Relaxed structures from a DFT study of an adatom of H on free-standing monolayer SnS (puckered)

They can include metastable forms and reference structures, such as a clean host or a free molecule. Learned potentials proposed many of the starting structures, and made any amorphous part.

A slab (HS50Sn50, charge +2, net moment 1 μB), relaxed in r2SCAN+rVV10:
101
Lattice="19.7938 0 0 0 21.7673 0 0 0 19" pbc="T T F"
Sn 7.933 4.337 7.785
Sn 11.865 4.337 7.784
Sn 0.003 4.405 7.842
Sn 3.984 4.359 7.779
Sn 15.814 4.361 7.776
Sn 0.002 8.707 7.798
Sn 3.973 8.704 7.803
Sn 7.921 8.694 7.799
Sn 11.874 8.695 7.797
Sn 15.824 8.705 7.799
Sn 0.002 13.011 7.794
Sn 3.968 13.022 7.8
Sn 7.924 13.034 7.806
Sn 11.871 13.033 7.804
Sn 15.83 13.021 7.798
Sn 0.002 17.33 7.818
Sn 3.959 17.381 7.829
Sn 7.914 17.419 7.836
Sn 11.883 17.419 7.836
Sn 15.839 17.38 7.828
Sn 0.001 21.68 7.769
Sn 7.917 21.749 7.835
Sn 11.88 21.748 7.834
Sn 3.956 0.054 7.895
Sn 15.84 0.054 7.895
S 1.99 6.976 8.246
S 5.941 6.961 8.25
S 9.898 6.971 8.241
S 13.855 6.962 8.247
S 17.808 6.977 8.243
S 5.954 2.618 8.266
S 9.899 2.599 8.259
S 13.845 2.618 8.263
S 1.984 2.667 8.318
S 17.813 2.671 8.316
S 1.986 11.293 8.256
S 5.955 11.304 8.261
S 9.898 11.303 8.262
S 13.841 11.304 8.258
S 17.812 11.292 8.254
S 1.992 15.633 8.265
S 17.806 15.632 8.263
S 5.931 15.677 8.276
S 9.899 15.701 8.266
S 13.866 15.677 8.274
S 9.899 20.02 8.291
S 1.96 20.053 8.325
S 5.907 20.056 8.306
S 13.891 20.056 8.305
S 17.838 20.053 8.325
S 0.001 0.826 10.299
S 3.966 4.814 10.323
S 7.933 4.804 10.324
S 11.865 4.805 10.322
S 15.83 4.817 10.32
S 0.002 9.123 10.341
S 3.971 9.138 10.342
S 7.919 9.123 10.341
S 11.878 9.123 10.339
S 15.826 9.138 10.338
S 0.002 13.452 10.336
S 3.972 13.456 10.342
S 7.929 13.491 10.345
S 11.869 13.491 10.343
S 15.826 13.455 10.339
S 7.933 0.431 10.373
S 11.866 0.431 10.372
S 3.98 0.524 10.427
S 15.818 0.523 10.425
S 0 4.85 10.379
S 0.002 17.755 10.364
S 3.948 17.833 10.383
S 15.849 17.832 10.382
S 7.904 17.856 10.377
S 11.894 17.856 10.377
Sn 6.013 2.198 10.811
Sn 9.9 2.175 10.799
Sn 13.787 2.198 10.808
Sn 5.983 6.545 10.787
Sn 9.899 6.536 10.782
Sn 13.814 6.547 10.785
Sn 1.986 6.593 10.787
Sn 17.809 6.594 10.785
Sn 9.898 10.85 10.801
Sn 1.987 10.861 10.798
Sn 5.947 10.865 10.802
Sn 13.85 10.865 10.799
Sn 17.809 10.861 10.796
Sn 1.982 15.165 10.8
Sn 5.944 15.19 10.805
Sn 9.899 15.225 10.796
Sn 13.853 15.189 10.803
Sn 17.815 15.164 10.799
Sn 1.988 19.465 10.825
Sn 17.808 19.461 10.826
Sn 5.948 19.591 10.836
Sn 9.899 19.572 10.831
Sn 13.85 19.593 10.835
Sn 2.225 2.464 10.865
Sn 17.576 2.463 10.863
H 19.784 21.615 11.231

A slab (HS50Sn50, charge +1), relaxed in r2SCAN+rVV10:
101
Lattice="19.7938 0 0 0 21.7673 0 0 0 19" pbc="T T F"
Sn 7.931 4.346 7.826
Sn 11.861 4.345 7.824
Sn 3.981 4.364 7.814
Sn 15.806 4.37 7.808
Sn 0 8.7 7.82
Sn 3.968 8.698 7.827
Sn 7.916 8.687 7.823
Sn 11.87 8.69 7.821
Sn 15.821 8.699 7.824
Sn -0.001 13.016 7.828
Sn 3.964 13.027 7.834
Sn 7.92 13.04 7.84
Sn 11.868 13.04 7.838
Sn 15.827 13.026 7.831
Sn -0.001 17.336 7.846
Sn -0.001 21.689 7.78
Sn 7.917 21.753 7.847
Sn 11.875 21.753 7.846
Sn 3.958 0.064 7.907
Sn 15.834 0.062 7.908
Sn 0 4.41 7.875
Sn 3.956 17.385 7.857
Sn 7.912 17.421 7.863
Sn 11.88 17.422 7.863
Sn 15.836 17.385 7.856
S 5.949 2.618 8.288
S 9.896 2.601 8.282
S 13.842 2.619 8.285
S 1.979 2.665 8.341
S 17.808 2.675 8.332
S 5.935 6.948 8.276
S 1.986 6.965 8.273
S 9.894 6.96 8.265
S 13.852 6.953 8.274
S 17.806 6.965 8.269
S 1.982 11.292 8.271
S 5.951 11.304 8.274
S 9.894 11.304 8.274
S 13.839 11.303 8.271
S 17.81 11.292 8.27
S 1.987 15.636 8.287
S 17.805 15.637 8.286
S 5.924 15.679 8.3
S 9.896 15.699 8.289
S 13.867 15.68 8.299
S 9.896 20.016 8.296
S 1.956 20.059 8.326
S 5.903 20.056 8.309
S 13.889 20.056 8.307
S 17.838 20.058 8.328
S 0 0.828 10.303
S 15.828 4.807 10.349
S 7.929 0.424 10.385
S 11.864 0.424 10.384
S 3.976 0.517 10.438
S 15.818 0.518 10.438
S 3.958 4.802 10.355
S 7.927 4.796 10.362
S 11.863 4.797 10.359
S 19.79 4.841 10.408
S 3.967 9.135 10.363
S 7.914 9.119 10.361
S 11.874 9.121 10.36
S 15.824 9.134 10.359
S 19.791 9.12 10.359
S 3.966 13.455 10.371
S 7.923 13.49 10.375
S 11.868 13.489 10.373
S 15.825 13.455 10.369
S 19.792 13.453 10.366
S 0 17.768 10.385
S 3.941 17.847 10.405
S 15.85 17.847 10.405
S 7.9 17.861 10.399
S 11.893 17.863 10.398
Sn 6.013 2.195 10.829
Sn 9.897 2.172 10.817
Sn 13.782 2.197 10.826
Sn 5.978 6.543 10.809
Sn 9.895 6.537 10.804
Sn 13.811 6.546 10.807
Sn 1.982 6.589 10.811
Sn 17.806 6.59 10.807
Sn 1.983 10.861 10.807
Sn 5.944 10.866 10.809
Sn 9.894 10.852 10.808
Sn 13.846 10.866 10.806
Sn 17.806 10.861 10.805
Sn 1.979 15.17 10.821
Sn 5.939 15.194 10.827
Sn 9.896 15.228 10.818
Sn 13.851 15.192 10.826
Sn 17.811 15.17 10.82
Sn 1.986 19.484 10.826
Sn 17.807 19.478 10.826
Sn 5.948 19.607 10.835
Sn 9.896 19.583 10.833
Sn 13.843 19.61 10.835
Sn 2.224 2.457 10.882
Sn 17.57 2.463 10.874
H 19.764 21.603 11.22

A slab (HS50Sn50, charge +1), relaxed in r2SCAN+rVV10:
101
Lattice="19.7938 0 0 0 21.7673 0 0 0 19" pbc="T T F"
Sn 3.962 0.028 7.537
Sn 11.867 0.026 7.537
Sn 4.003 4.363 7.478
Sn 7.918 4.351 7.497
Sn 11.833 4.36 7.473
Sn 0.097 4.497 7.458
Sn 15.74 4.495 7.456
Sn 0.009 8.731 7.49
Sn 3.978 8.705 7.498
Sn 7.922 8.692 7.509
Sn 11.866 8.704 7.497
Sn 15.834 8.73 7.489
Sn 0.006 13.034 7.505
Sn 3.97 13.038 7.515
Sn 7.919 13.035 7.523
Sn 11.868 13.037 7.517
Sn 15.832 13.034 7.506
Sn 0.003 17.363 7.511
Sn 3.96 17.397 7.531
Sn 7.916 17.424 7.545
Sn 11.871 17.396 7.532
Sn 15.827 17.363 7.513
Sn 0.014 21.727 7.476
Sn 15.812 21.728 7.482
Sn 7.915 21.763 7.52
S 17.817 2.735 7.793
S 5.947 2.611 7.95
S 9.887 2.61 7.948
S 1.979 2.663 7.904
S 13.855 2.662 7.904
S 1.981 6.967 7.932
S 5.94 6.957 7.946
S 9.904 6.957 7.945
S 13.863 6.965 7.93
S 17.819 6.989 7.912
S 1.991 11.308 7.947
S 13.848 11.307 7.948
S 17.816 11.301 7.944
S 17.81 20.033 7.946
S 5.946 11.297 7.954
S 9.891 11.297 7.955
S 17.813 15.647 7.954
S 1.986 15.652 7.96
S 5.939 15.688 7.974
S 9.893 15.687 7.976
S 13.845 15.651 7.963
S 5.915 20.047 7.973
S 9.913 20.046 7.974
S 1.957 20.057 7.986
S 13.87 20.055 7.989
S 19.77 0.521 10.042
S 0 4.806 9.991
S 3.953 4.786 10.02
S 7.921 4.796 10.032
S 11.891 4.781 10.015
S 15.846 4.804 9.988
S 0.007 9.132 10.028
S 3.959 9.123 10.034
S 7.92 9.111 10.048
S 11.882 9.121 10.034
S 15.835 9.13 10.028
S 0.003 13.466 10.041
S 15.833 13.465 10.043
S 19.79 17.819 10.048
S 7.913 0.437 10.055
S 3.929 0.502 10.063
S 11.897 0.5 10.063
S 15.849 0.519 10.051
Sn 17.807 1.981 10.074
S 3.97 13.476 10.051
S 7.917 13.481 10.058
S 11.865 13.474 10.053
S 15.833 17.818 10.05
S 3.945 17.857 10.07
S 7.914 17.881 10.079
S 11.883 17.855 10.071
Sn 2.043 2.342 10.447
Sn 13.776 2.345 10.448
Sn 17.818 6.551 10.442
Sn 5.951 2.189 10.491
Sn 9.875 2.188 10.49
Sn 1.982 6.543 10.47
Sn 5.948 6.528 10.48
Sn 9.896 6.526 10.479
Sn 13.861 6.54 10.466
Sn 1.986 10.864 10.482
Sn 5.941 10.851 10.489
Sn 9.9 10.85 10.489
Sn 13.855 10.861 10.483
Sn 17.817 10.864 10.479
Sn 1.983 15.192 10.493
Sn 5.941 15.21 10.504
Sn 9.893 15.208 10.505
Sn 13.852 15.19 10.496
Sn 17.815 15.188 10.49
Sn 1.982 19.54 10.508
Sn 13.846 19.538 10.512
Sn 17.811 19.519 10.478
Sn 5.935 19.608 10.505
Sn 9.893 19.606 10.506
H 17.826 2.823 11.544

A slab (HS50Sn50, charge +1), relaxed in r2SCAN+rVV10:
101
Lattice="19.7938 0 0 0 21.7673 0 0 0 19" pbc="T T F"
Sn 7.934 4.33 7.903
Sn 11.864 4.333 7.927
Sn 0.049 4.355 7.905
Sn 4.026 4.377 7.909
Sn 3.958 8.672 7.873
Sn 7.947 8.704 7.859
Sn 11.874 8.694 7.87
Sn 15.823 8.698 7.878
Sn 19.789 8.697 7.88
Sn 3.943 13.037 7.887
Sn 7.887 13.021 7.884
Sn 11.884 13.044 7.887
Sn 15.838 13.046 7.898
Sn 19.786 13.052 7.901
Sn 7.901 17.393 7.937
Sn 11.853 17.358 7.936
Sn 15.816 4.375 7.974
Sn 3.936 17.423 7.961
Sn 15.834 17.415 8.004
Sn 19.784 17.423 7.985
Sn 3.975 21.746 7.965
Sn 7.93 21.737 7.969
Sn 11.886 21.76 8.041
Sn 15.839 21.752 8.047
Sn 0.027 0.095 8.06
S 1.932 6.896 8.332
S 5.962 6.996 8.323
S 9.911 6.957 8.336
S 13.846 6.964 8.34
S 17.822 6.962 8.329
S 1.972 11.312 8.322
S 5.888 11.253 8.307
S 9.893 11.331 8.314
S 13.868 11.303 8.328
S 17.812 11.304 8.326
S 9.868 15.616 8.342
S 5.958 2.611 8.389
S 9.891 2.603 8.397
S 13.857 2.624 8.439
S 17.779 2.61 8.441
S 2.043 2.67 8.396
S 1.956 15.682 8.381
S 5.913 15.689 8.365
S 13.87 15.673 8.386
S 17.809 15.679 8.403
S 5.943 20.002 8.404
S 9.917 20.02 8.433
S 1.954 20.072 8.453
S 17.84 20.113 8.511
S 13.848 20.03 8.554
S 7.931 4.823 10.429
S 4.022 4.88 10.442
S 0 9.15 10.411
S 3.905 9.073 10.415
S 15.843 9.12 10.417
S 7.931 9.157 10.395
S 11.87 9.156 10.402
S 7.867 13.431 10.419
S -0.001 13.454 10.443
S 3.949 13.468 10.424
S 11.876 13.458 10.428
S 15.837 13.458 10.44
S 4.015 0.432 10.499
S 7.919 0.418 10.504
S 11.878 4.803 10.46
S 19.764 4.782 10.464
S 15.833 4.879 10.494
S 11.81 17.725 10.478
S 3.938 17.841 10.505
S 7.911 17.808 10.481
S 19.79 17.838 10.532
S 15.51 0.255 10.642
S 11.837 0.497 10.571
S 0.082 0.642 10.585
S 15.846 17.811 10.558
Sn 5.935 10.852 10.84
Sn 2.156 2.241 10.944
Sn 5.984 2.172 10.924
Sn 9.841 2.198 10.944
Sn 18.219 2.685 10.938
Sn 6.012 6.588 10.873
Sn 9.895 6.552 10.876
Sn 13.828 6.596 10.886
Sn 2.122 6.652 10.865
Sn 17.772 6.658 10.871
Sn 1.966 10.884 10.857
Sn 9.902 10.894 10.855
Sn 13.851 10.872 10.861
Sn 17.813 10.884 10.861
Sn 1.975 15.192 10.904
Sn 5.92 15.189 10.891
Sn 9.87 15.169 10.876
Sn 13.851 15.169 10.911
Sn 17.814 15.178 10.924
Sn 9.871 19.518 10.95
Sn 5.938 19.554 10.937
Sn 13.692 2.315 10.976
Sn 17.821 19.529 11.01
Sn 1.988 19.576 10.97
H 16.563 0.956 11.141
Sn 13.771 19.391 11.064

A slab (HS50Sn50, net moment 1 μB), relaxed in r2SCAN+rVV10:
101
Lattice="19.7938 0 0 0 21.7673 0 0 0 19" pbc="T T F"
Sn 0.006 4.333 7.168
Sn 15.829 4.333 7.168
Sn 15.848 0.018 7.313
Sn 19.781 0.018 7.313
S 17.814 2.62 7.294
Sn 3.962 4.33 7.279
Sn 7.918 4.345 7.311
Sn 11.874 4.33 7.279
Sn 3.953 8.71 7.347
Sn 7.918 8.709 7.345
Sn 11.882 8.71 7.348
Sn 15.838 8.701 7.309
Sn 19.791 8.701 7.309
Sn 7.918 21.739 7.338
Sn 3.953 21.753 7.334
Sn 11.882 21.753 7.334
Sn 0.002 13.063 7.364
Sn 3.96 13.062 7.382
Sn 7.918 13.058 7.397
Sn 11.875 13.062 7.382
Sn 15.834 13.063 7.364
Sn 0.002 17.41 7.367
Sn 3.957 17.416 7.387
Sn 7.918 17.42 7.393
Sn 11.878 17.416 7.387
Sn 15.833 17.41 7.367
S 1.985 2.595 7.695
S 5.942 2.611 7.743
S 9.893 2.611 7.743
S 13.85 2.595 7.695
S 1.973 6.969 7.733
S 13.862 6.969 7.734
S 17.814 6.95 7.697
S 5.935 6.974 7.752
S 9.9 6.974 7.753
S 1.982 11.326 7.79
S 5.939 11.32 7.81
S 9.897 11.32 7.81
S 13.854 11.326 7.79
S 17.814 11.33 7.778
S 1.982 15.677 7.813
S 5.934 15.686 7.827
S 9.902 15.685 7.827
S 13.854 15.677 7.813
S 17.814 15.678 7.801
S 1.96 20.049 7.797
S 5.937 20.016 7.797
S 9.898 20.016 7.796
S 13.874 20.049 7.796
S 17.814 20.041 7.766
S 15.894 4.677 9.747
S 19.735 4.678 9.746
S 15.885 0.528 9.849
S 19.743 0.529 9.849
S 3.943 4.78 9.811
S 7.918 4.793 9.839
S 11.893 4.78 9.811
S 15.844 9.12 9.845
S 19.785 9.12 9.844
S 7.917 0.448 9.862
S 3.951 0.458 9.856
S 11.884 0.458 9.855
S 3.944 9.115 9.886
S 7.918 9.118 9.884
S 11.891 9.114 9.886
S 3.956 13.491 9.915
S 7.918 13.497 9.929
S 11.879 13.491 9.915
S 15.838 13.493 9.897
S 19.791 13.493 9.896
S 3.944 17.876 9.917
S 7.918 17.867 9.922
S 11.891 17.877 9.917
S 15.841 17.865 9.894
S 19.788 17.865 9.894
Sn 17.814 2.242 10.049
Sn 1.979 2.228 10.245
Sn 13.856 2.228 10.245
Sn 17.815 6.447 10.22
Sn 1.928 6.456 10.242
Sn 13.908 6.455 10.242
Sn 5.935 2.181 10.279
Sn 9.9 2.181 10.278
Sn 5.929 6.515 10.276
Sn 9.907 6.515 10.276
Sn 1.962 10.849 10.312
Sn 5.929 10.845 10.331
Sn 9.907 10.845 10.331
Sn 13.874 10.849 10.312
Sn 17.815 10.849 10.301
Sn 1.974 15.223 10.34
Sn 13.862 15.223 10.34
Sn 17.815 15.228 10.329
Sn 1.97 19.602 10.323
Sn 5.936 19.607 10.331
Sn 9.899 19.608 10.33
Sn 13.866 19.602 10.323
Sn 17.815 19.61 10.302
Sn 5.934 15.227 10.352
Sn 9.901 15.227 10.352
H 17.814 2.338 11.832

A slab (HS50Sn50, net moment 1 μB), relaxed in r2SCAN+rVV10:
101
Lattice="19.7938 0 0 0 21.7673 0 0 0 19" pbc="T T F"
Sn -0.001 21.616 7.214
Sn 7.911 4.343 7.54
Sn 11.883 4.342 7.54
Sn 0 8.69 7.539
Sn 3.95 8.69 7.535
Sn 7.911 8.688 7.527
Sn 11.883 8.689 7.527
Sn 15.843 8.69 7.536
Sn 0 13.056 7.532
Sn 3.955 13.056 7.53
Sn 7.914 13.056 7.528
Sn 11.879 13.056 7.527
Sn 15.838 13.056 7.529
Sn 0 17.423 7.543
Sn 3.939 17.426 7.536
Sn 7.909 17.413 7.537
Sn 11.884 17.412 7.536
Sn 15.854 17.426 7.535
Sn 7.909 21.754 7.545
Sn 11.884 21.754 7.545
Sn 3.922 0 7.574
Sn 15.871 -0.001 7.574
Sn 0 4.299 7.589
Sn 3.925 4.306 7.561
Sn 15.868 4.306 7.562
S 9.897 11.32 7.95
S 1.949 2.554 8.045
S 5.932 2.61 7.991
S 9.897 2.614 7.974
S 13.862 2.61 7.991
S 17.844 2.555 8.045
S 1.976 6.957 7.982
S 5.928 6.951 7.964
S 9.897 6.962 7.961
S 13.866 6.952 7.964
S 17.818 6.957 7.983
S 1.978 11.32 7.964
S 5.938 11.319 7.957
S 13.856 11.319 7.957
S 17.816 11.32 7.964
S 1.977 15.678 7.971
S 5.924 15.689 7.968
S 9.897 15.682 7.961
S 13.869 15.688 7.967
S 17.816 15.678 7.97
S 1.943 20.031 7.999
S 5.921 20.036 7.987
S 9.897 20.027 7.976
S 13.872 20.036 7.987
S 17.85 20.03 7.999
S 3.971 0.443 10.112
S 7.926 0.431 10.076
S 11.868 0.431 10.076
S 15.823 0.442 10.112
S 0 4.79 10.114
S 3.953 4.791 10.086
S 7.919 4.795 10.068
S 11.875 4.795 10.068
S 15.841 4.791 10.086
S 0 9.145 10.067
S 3.959 9.146 10.063
S 7.916 9.14 10.054
S 11.878 9.141 10.054
S 15.835 9.146 10.063
S 0 13.495 10.063
S 3.96 13.492 10.06
S 7.916 13.5 10.057
S 11.877 13.499 10.056
S 15.834 13.492 10.059
S 0 17.832 10.088
S 7.914 17.847 10.068
S 11.88 17.847 10.068
S 3.941 17.864 10.075
S 15.853 17.863 10.074
S 0 0.461 10.425
Sn 5.966 2.162 10.52
Sn 9.897 2.171 10.503
Sn 13.828 2.161 10.521
Sn 1.977 6.539 10.514
Sn 5.946 6.531 10.495
Sn 9.897 6.53 10.494
Sn 13.848 6.531 10.495
Sn 17.816 6.539 10.514
Sn 1.98 10.883 10.494
Sn 5.938 10.882 10.487
Sn 9.897 10.877 10.479
Sn 13.855 10.882 10.486
Sn 17.813 10.883 10.493
Sn 1.98 15.229 10.499
Sn 5.935 15.231 10.493
Sn 9.897 15.234 10.489
Sn 13.858 15.231 10.492
Sn 17.814 15.229 10.498
Sn 1.955 19.577 10.532
Sn 5.931 19.579 10.512
Sn 9.897 19.573 10.505
Sn 13.862 19.578 10.512
Sn 17.838 19.577 10.532
Sn 2.083 2.256 10.574
Sn 17.71 2.256 10.575
H 0 0.382 11.786

A slab (HS50Sn50, net moment 1 μB), relaxed in r2SCAN+rVV10:
101
Lattice="19.7938 0 0 0 21.7673 0 0 0 19" pbc="T T F"
Sn 3.979 8.689 7.838
Sn 7.938 13.031 7.775
Sn 11.869 13.028 7.795
Sn 15.822 13.048 7.814
Sn 3.978 13.05 7.785
Sn 19.79 13.06 7.808
Sn 3.974 17.423 7.841
Sn 7.93 17.414 7.834
Sn 11.873 17.394 7.841
Sn 7.924 8.646 7.87
Sn 11.898 8.635 7.889
Sn 0.005 8.708 7.867
Sn 15.815 8.684 7.867
Sn 15.82 17.434 7.911
Sn 19.786 17.439 7.895
Sn 7.931 0.028 7.97
Sn 11.894 0.06 8.047
Sn 0.009 4.332 8.014
Sn 3.93 4.336 8.039
Sn 7.898 4.34 7.988
Sn 11.896 4.355 8.019
Sn 3.973 21.752 7.982
Sn 15.841 0.043 8.1
Sn 0.025 21.764 8.061
Sn 15.94 4.314 8.175
S 1.985 11.338 8.235
S 5.949 11.313 8.226
S 9.906 11.284 8.232
S 5.966 15.672 8.227
S 9.904 15.659 8.236
S 1.992 6.993 8.345
S 13.85 11.315 8.26
S 17.809 11.324 8.252
S 1.969 15.699 8.256
S 13.854 15.672 8.273
S 17.799 15.696 8.29
S 5.963 20.022 8.334
S 5.928 6.94 8.351
S 9.91 6.917 8.362
S 13.882 6.908 8.385
S 17.803 7.009 8.366
S 2.006 19.982 8.37
S 9.924 20.076 8.379
S 17.789 20.055 8.445
S 1.943 2.615 8.549
S 5.914 2.608 8.451
S 9.891 2.628 8.453
S 13.894 2.636 8.532
S 13.86 20.077 8.485
S 17.935 2.579 8.733
S 0.005 13.497 10.337
S 3.972 13.505 10.31
S 7.926 13.474 10.299
S 11.865 13.476 10.323
S 15.829 13.486 10.346
S 0.014 9.219 10.381
S 3.972 9.203 10.353
S 7.922 9.163 10.378
S 11.876 9.161 10.394
S 15.823 9.197 10.384
S -0.002 17.808 10.443
S 4 17.775 10.377
S 7.931 17.809 10.373
S 11.83 17.761 10.381
S 3.994 0.34 10.522
S 7.906 0.41 10.515
S 3.938 4.848 10.548
S 7.9 4.826 10.509
S 11.885 4.813 10.545
S 0.004 5.03 10.499
S 15.817 17.785 10.46
S 0.127 0.192 10.613
S 11.838 0.482 10.591
S 15.579 0.271 10.691
S 15.887 4.874 10.659
Sn 5.958 10.925 10.77
Sn 9.897 10.904 10.777
Sn 13.837 10.918 10.802
Sn 17.811 10.942 10.792
Sn 2.001 10.952 10.778
Sn 1.994 15.231 10.78
Sn 5.955 15.229 10.759
Sn 9.889 15.204 10.773
Sn 13.841 15.195 10.8
Sn 17.812 15.214 10.81
Sn 5.927 6.572 10.901
Sn 9.881 6.555 10.908
Sn 13.877 6.583 10.938
Sn 2.033 6.695 10.9
Sn 17.809 6.729 10.924
Sn 2.01 19.533 10.898
Sn 5.931 19.539 10.857
Sn 9.876 19.522 10.879
Sn 17.831 19.513 10.948
Sn 5.91 2.113 10.968
Sn 9.831 2.183 10.979
Sn 13.724 2.261 11.049
Sn 13.791 19.411 10.981
H 16.621 1.118 11.082
Sn 1.966 2.108 11.061
Sn 18.551 2.417 11.225

A slab (HS50Sn50, net moment 1 μB), relaxed in r2SCAN+rVV10:
101
Lattice="19.7938 0 0 0 21.7673 0 0 0 19" pbc="T T F"
Sn 19.79 8.702 7.848
Sn 19.79 21.692 7.838
Sn 7.934 4.344 7.919
Sn 11.858 4.346 7.92
Sn 4.005 4.371 7.881
Sn 15.785 4.372 7.885
Sn 19.79 4.404 7.934
Sn 3.994 8.704 7.862
Sn 7.947 8.706 7.876
Sn 11.846 8.707 7.878
Sn 15.795 8.705 7.866
Sn 3.99 13.04 7.871
Sn 15.799 13.042 7.874
Sn 19.79 13.024 7.862
Sn 7.94 13.07 7.896
Sn 11.855 13.072 7.899
Sn 19.791 17.343 7.921
Sn 3.968 17.395 7.938
Sn 15.821 17.398 7.941
Sn 7.919 -0.002 7.965
Sn 11.873 0 7.968
Sn 3.953 0.051 8.003
Sn 15.837 0.054 8.007
Sn 7.919 17.446 7.955
Sn 11.873 17.448 7.957
S 5.95 6.95 8.314
S 9.895 6.93 8.318
S 13.841 6.946 8.317
S 1.991 6.974 8.291
S 17.798 6.973 8.294
S 1.988 11.301 8.278
S 5.968 11.305 8.297
S 9.897 11.291 8.314
S 13.823 11.303 8.301
S 17.8 11.3 8.28
S 1.99 15.633 8.319
S 17.798 15.634 8.322
S 5.934 15.67 8.346
S 13.858 15.671 8.35
S 5.945 2.596 8.367
S 9.895 2.579 8.372
S 13.845 2.596 8.37
S 1.988 2.678 8.388
S 17.803 2.676 8.394
S 9.896 15.705 8.359
S 1.941 20.048 8.402
S 5.899 20.046 8.398
S 9.896 20.006 8.394
S 13.892 20.047 8.401
S 17.847 20.048 8.405
S 19.791 0.791 10.35
S 3.955 4.816 10.416
S 7.916 4.799 10.445
S 11.872 4.799 10.446
S 15.835 4.815 10.419
S -0.002 9.124 10.381
S 3.966 9.144 10.391
S 7.918 9.125 10.409
S 11.872 9.124 10.412
S 15.824 9.144 10.394
S -0.002 13.436 10.398
S 3.965 13.439 10.407
S 15.825 13.44 10.41
S 7.921 13.492 10.428
S 11.869 13.493 10.431
S 7.916 0.423 10.498
S 11.872 0.425 10.5
S 3.947 0.491 10.531
S 15.84 0.495 10.535
S -0.001 4.851 10.46
S 0 17.72 10.464
S 3.923 17.808 10.484
S 15.869 17.814 10.487
S 7.888 17.855 10.491
S 11.901 17.856 10.493
Sn 1.978 6.627 10.83
Sn 5.961 6.567 10.848
Sn 17.816 6.625 10.832
Sn 1.978 10.892 10.811
Sn 5.938 10.881 10.831
Sn 9.894 10.858 10.846
Sn 13.852 10.879 10.834
Sn 17.814 10.891 10.813
Sn 1.974 15.184 10.849
Sn 5.968 2.193 10.906
Sn 9.892 2.165 10.905
Sn 13.819 2.194 10.908
Sn 2.195 2.47 10.929
Sn 17.593 2.468 10.935
Sn 9.893 6.535 10.857
Sn 13.828 6.564 10.851
Sn 5.914 15.202 10.871
Sn 9.894 15.22 10.882
Sn 13.876 15.2 10.874
Sn 17.82 15.184 10.851
Sn 1.948 19.504 10.903
Sn 17.848 19.502 10.905
Sn 5.903 19.588 10.918
Sn 9.893 19.569 10.923
Sn 13.885 19.587 10.921
H 0.008 21.453 11.162

A slab (HS50Sn50, charge +1), relaxed in HSE06:
101
Lattice="19.8228 0 0 0 22.1929 0 0 0 19" pbc="T T F"
Sn 7.947 4.422 7.808
Sn 11.877 4.422 7.807
Sn 3.995 4.451 7.803
Sn 15.827 4.453 7.801
Sn 0 8.866 7.807
Sn 3.978 8.864 7.807
Sn 7.932 8.856 7.8
Sn 11.89 8.857 7.8
Sn 15.845 8.865 7.807
Sn 0 13.264 7.814
Sn 3.971 13.277 7.819
Sn 7.935 13.292 7.823
Sn 11.887 13.291 7.822
Sn 15.852 13.276 7.818
Sn 0 17.658 7.835
Sn 15.864 17.714 7.85
Sn 0 22.09 7.771
Sn 7.929 22.173 7.841
Sn 11.894 22.173 7.84
Sn 3.962 0.063 7.91
Sn 15.862 0.062 7.908
Sn 0 4.503 7.869
Sn 3.959 17.714 7.85
Sn 7.922 17.763 7.859
Sn 11.901 17.762 7.859
S 5.963 2.695 8.226
S 9.912 2.674 8.224
S 13.86 2.694 8.225
S 1.991 7.126 8.205
S 5.948 7.113 8.205
S 9.911 7.126 8.193
S 13.874 7.115 8.205
S 17.832 7.126 8.204
S 1.986 11.536 8.207
S 17.837 11.536 8.207
S 5.962 11.553 8.208
S 9.911 11.552 8.211
S 13.861 11.552 8.207
S 1.99 15.959 8.232
S 5.934 16.012 8.246
S 9.911 16.042 8.237
S 13.889 16.011 8.246
S 17.833 15.96 8.231
S 9.911 20.43 8.239
S 1.986 2.755 8.284
S 17.835 2.757 8.28
S 1.961 20.47 8.288
S 5.906 20.48 8.261
S 13.917 20.479 8.26
S 17.863 20.469 8.286
S 0.001 0.864 10.282
S 3.97 4.922 10.335
S 7.943 4.923 10.332
S 11.881 4.922 10.331
S 15.852 4.923 10.334
S 0 9.318 10.337
S 3.976 9.338 10.334
S 7.929 9.323 10.331
S 11.894 9.324 10.331
S 15.847 9.338 10.333
S 0 13.733 10.346
S 3.973 13.737 10.35
S 15.85 13.737 10.349
S 11.886 13.778 10.35
S 7.943 0.458 10.368
S 11.881 0.458 10.368
S 3.988 0.574 10.429
S 15.837 0.572 10.427
S 0 4.971 10.391
S 7.937 13.779 10.35
S 0 18.126 10.368
S 3.943 18.215 10.391
S 7.909 18.243 10.386
S 11.915 18.243 10.385
S 15.88 18.216 10.39
Sn 1.994 6.718 10.735
Sn 5.993 6.671 10.731
Sn 9.912 6.668 10.724
Sn 13.83 6.671 10.73
Sn 17.828 6.718 10.735
Sn 1.988 11.066 10.733
Sn 5.956 11.073 10.734
Sn 9.911 11.057 10.735
Sn 13.867 11.073 10.733
Sn 17.834 11.066 10.733
Sn 6.03 2.245 10.761
Sn 9.912 2.206 10.751
Sn 13.795 2.245 10.759
Sn 2.234 2.519 10.814
Sn 17.592 2.517 10.81
Sn 1.984 15.452 10.757
Sn 5.948 15.481 10.763
Sn 9.912 15.519 10.754
Sn 13.875 15.481 10.763
Sn 17.839 15.452 10.757
Sn 1.976 19.845 10.777
Sn 17.847 19.845 10.776
Sn 5.95 19.982 10.778
Sn 9.912 19.968 10.769
Sn 13.874 19.983 10.777
H 19.813 22.1 11.229
